Relaxed structures from a DFT study of the aqueous cleavage of the Ge-Si bond of GeH3-SiH3 (a cluster model of SiGe) by OH⁻; 3 further explicit waters

They can include metastable forms and fragments. Learned potentials proposed many of the starting structures.

The reactants' complex (1 Ge, 13 H, 4 O and 1 Si atoms, charge -1, singlet), relaxed in B3LYP-D4 in a continuum of water:
19
pbc="F F F"
Ge -2.463 -0.959 -0.104
Si -1.536 0.938 1.011
O 1.238 -2.088 0.616
O 2.157 0.074 -0.524
O 2.293 2.124 1.08
O 0.447 0.451 -2.46
H -1.438 -1.615 -1.053
H -3.692 -0.55 -0.941
H -2.911 -2.023 0.92
H -2.566 1.538 1.9
H -1.105 1.966 0.032
H -0.372 0.543 1.843
H 0.429 -2.3 0.127
H 1.6 -1.251 0.163
H 3.029 -0.12 -0.896
H 1.761 1.874 1.848
H 2.248 1.317 0.46
H 1.121 0.297 -1.712
H -0.24 -0.214 -2.309

The products' complex (1 Ge, 13 H, 4 O and 1 Si atoms, charge -1, singlet), relaxed in B3LYP-D4 in a continuum of water:
19
pbc="F F F"
Ge 0.017 -1.983 0.066
Si 0.575 1.312 2.667
O -1.297 -1.045 -3.32
O -0.374 -0.568 -0.927
O -1.927 1.281 0.062
O 1.656 0.92 -1.635
H 0.13 -3.244 -0.83
H 1.367 -1.769 0.798
H -1.089 -2.221 1.126
H -0.321 2.477 2.868
H 1.244 1.418 1.349
H 1.607 1.304 3.736
H 1.951 1.36 -0.825
H -0.209 0.057 2.738
H -0.552 -1.408 -3.82
H -1.419 2.1 -0.022
H -0.928 -0.882 -2.389
H -1.314 0.559 -0.303
H 0.883 0.334 -1.339

An intermediate (1 Ge, 13 H, 4 O and 1 Si atoms, charge -1, singlet), relaxed in B3LYP-D4 in a continuum of water:
19
pbc="F F F"
Ge 2.566 1.011 -0.941
Si -0.187 0.081 2.483
O 0.956 0.226 -0.595
O -1.44 0.939 -1.653
O -0.02 -2.326 -1.162
O -2.502 -1.195 -0.224
H 3.653 0.24 -0.173
H 2.495 2.481 -0.492
H 2.721 0.876 -2.46
H -0.652 1.241 3.362
H 0.364 -0.792 3.608
H -1.555 -0.613 2.396
H 0.713 0.239 0.392
H -1.674 1.816 -1.316
H -2.228 -0.389 -0.724
H -0.928 -2.114 -0.862
H 0.451 -1.474 -1.018
H -2.207 -1.016 0.688
H -0.525 0.767 -1.309
